Relaxed structures from a DFT study of Ag substituting for Ni at the Σ3 (112)[1-10] symmetric tilt grain boundary in CsCl-type NiAl

They can include metastable forms and reference structures, such as a clean host or a free molecule. Learned potentials proposed many of the starting structures, and made any amorphous part.

A bicrystal and its third vector (AgAl88Ni87), relaxed in r2SCAN:
176
Lattice="8.0999 4.9602 -0.0066 -8.0999 4.9602 -0.0066 0 -0.0347 26.0188" pbc="T T T"
Al -1.013 0.852 0.006
Ni -5.064 3.339 0.005
Ni -1.013 3.338 0.003
Ni 3.038 3.339 -0.002
Al -5.063 5.813 -0.008
Al -1.012 5.813 -0.003
Al 3.037 5.814 -0.002
Ni -1.012 8.298 -0.002
Al -3.038 2.499 1.31
Al 1.013 2.499 1.304
Ni -7.088 4.946 1.267
Ni -3.038 4.946 1.266
Ni 1.012 4.946 1.26
Ni 5.063 4.946 1.267
Al -3.037 7.459 1.304
Al 1.012 7.459 1.304
Ni -5.063 6.625 2.346
Ni -1.013 1.662 2.357
Al -5.063 4.156 2.39
Al -1.013 4.154 2.387
Al 3.038 4.156 2.383
Ni -1.013 6.622 2.354
Ni 3.037 6.625 2.354
Al -1.012 9.113 2.384
Al 1.011 0.844 3.559
Ni -3.039 3.342 3.587
Ni 1.014 3.342 3.58
Ni 5.062 3.341 3.591
Al -3.039 5.805 3.561
Al 1.013 5.805 3.561
Al 5.063 5.804 3.559
Ni 1.012 8.301 3.584
Al -1.013 2.499 4.722
Al 3.037 2.505 4.727
Ni -5.066 4.992 4.729
Ni -1.013 4.986 4.732
Ni 3.04 4.992 4.735
Ni 7.087 4.983 4.738
Al -1.013 7.46 4.726
Al 3.037 7.465 4.728
Ni 1.01 1.686 5.88
Al -3.04 4.159 5.916
Al 1.014 4.159 5.909
Al 5.06 4.157 5.92
Ni -3.039 6.647 5.885
Ni 1.013 6.647 5.886
Ni 5.063 6.646 5.88
Al 1.014 9.117 5.914
Al -1.013 0.829 7.075
Ni -5.059 3.307 7.106
Ni -1.013 3.293 7.071
Ni 3.033 3.307 7.1
Al -5.065 5.794 7.061
Al -1.013 5.794 7.069
Al 3.039 5.794 7.067
Ni -1.013 8.268 7.092
Ni -3.04 4.964 8.247
Ni 1.015 4.964 8.24
Al -3.031 2.487 8.26
Al 1.005 2.487 8.253
Ni -7.087 4.963 8.251
Ni 5.061 4.963 8.251
Al -3.039 7.448 8.255
Al 1.013 7.448 8.255
Ni -1.013 1.636 9.413
Al -5.062 4.135 9.433
Al -1.013 4.115 9.371
Al 3.036 4.135 9.427
Ni -5.092 6.608 9.389
Ni -1.013 6.606 9.411
Ni 3.066 6.607 9.396
Al -1.013 9.099 9.418
Al 1.014 0.812 10.606
Ni 1.013 3.307 10.646
Ni 5.048 3.31 10.644
Al -3.108 5.806 10.559
Al 1.082 5.806 10.559
Al 5.06 5.772 10.607
Ni 1.026 8.27 10.638
Ni -3.039 3.307 10.652
Al -1.014 2.392 11.7
Al 3.028 2.466 11.698
Ni -5.068 4.977 11.743
Ni 3.042 4.977 11.749
Ni 7.087 4.986 11.743
Al 3.045 7.426 11.698
Al -1.013 7.55 11.69
Ag -1.013 5.012 11.849
Ni 1.008 1.589 13.01
Al 5.056 4.082 13.019
Ni 5.062 6.549 13.01
Ni -3.079 6.56 13.01
Ni 1.05 6.561 13.01
Al 1.017 9.042 13.012
Al -3.133 4.049 13.081
Al 1.106 4.049 13.075
Al -1.014 2.408 14.332
Al 3.035 2.411 14.331
Ni -5.088 4.934 14.295
Ni 3.061 4.934 14.302
Ni 7.086 4.915 14.272
Al -1.014 7.343 14.315
Al 3.037 7.371 14.331
Ni -1.014 4.884 14.412
Al 0.999 0.759 15.412
Ni -3.037 3.244 15.411
Ni 1.009 3.244 15.404
Ni 5.064 3.251 15.372
Al -3.051 5.722 15.417
Al 1.023 5.722 15.416
Al 5.074 5.719 15.412
Ni 1.008 8.211 15.365
Ni -1.014 1.559 16.624
Al -1.014 4.049 16.645
Al -5.069 4.065 16.601
Al 3.042 4.065 16.595
Ni -5.076 6.53 16.605
Ni -1.014 6.523 16.613
Ni 3.048 6.53 16.611
Al -1.014 9.016 16.58
Al -3.037 2.405 17.777
Al 1.01 2.405 17.77
Ni -7.095 4.879 17.77
Ni -3.048 4.883 17.783
Ni 1.021 4.883 17.775
Ni 5.069 4.879 17.77
Al -3.041 7.366 17.752
Al 1.014 7.366 17.752
Ni -5.066 3.226 18.922
Ni -1.013 3.219 18.946
Ni 3.04 3.226 18.915
Al -5.07 5.716 18.939
Al -1.013 5.713 18.947
Al 3.043 5.716 18.945
Ni -1.013 8.181 18.903
Al -1.013 0.75 18.955
Ni 1.008 1.61 20.138
Al -3.042 4.082 20.112
Al 1.015 4.082 20.105
Al 5.064 4.08 20.106
Ni -3.041 6.57 20.127
Ni 1.014 6.57 20.127
Ni 5.064 6.57 20.138
Al 1.009 9.04 20.099
Al -1.013 2.427 21.305
Al 3.037 2.43 21.288
Ni -5.068 4.916 21.272
Ni -1.014 4.913 21.28
Ni 3.04 4.916 21.279
Ni 7.086 4.913 21.282
Al -1.013 7.388 21.283
Al 3.036 7.39 21.288
Ni -3.04 3.27 22.443
Ni 1.014 3.27 22.436
Ni 5.064 3.269 22.438
Ni 1.011 8.23 22.432
Al 1.011 0.772 22.457
Al -3.039 5.733 22.452
Al 1.013 5.733 22.452
Al 5.063 5.732 22.457
Al -5.064 4.083 23.638
Al -1.013 4.083 23.639
Al 3.038 4.083 23.631
Al -1.013 9.042 23.632
Ni -1.013 1.592 23.675
Ni -5.062 6.553 23.656
Ni -1.013 6.552 23.659
Ni 3.037 6.553 23.662
Al -3.039 2.427 24.719
Al 1.013 2.427 24.712
Al -3.037 7.386 24.711
Al 1.012 7.386 24.711
Ni -7.088 4.872 24.763
Ni -3.039 4.873 24.76
Ni 1.013 4.873 24.754
Ni 5.063 4.872 24.763
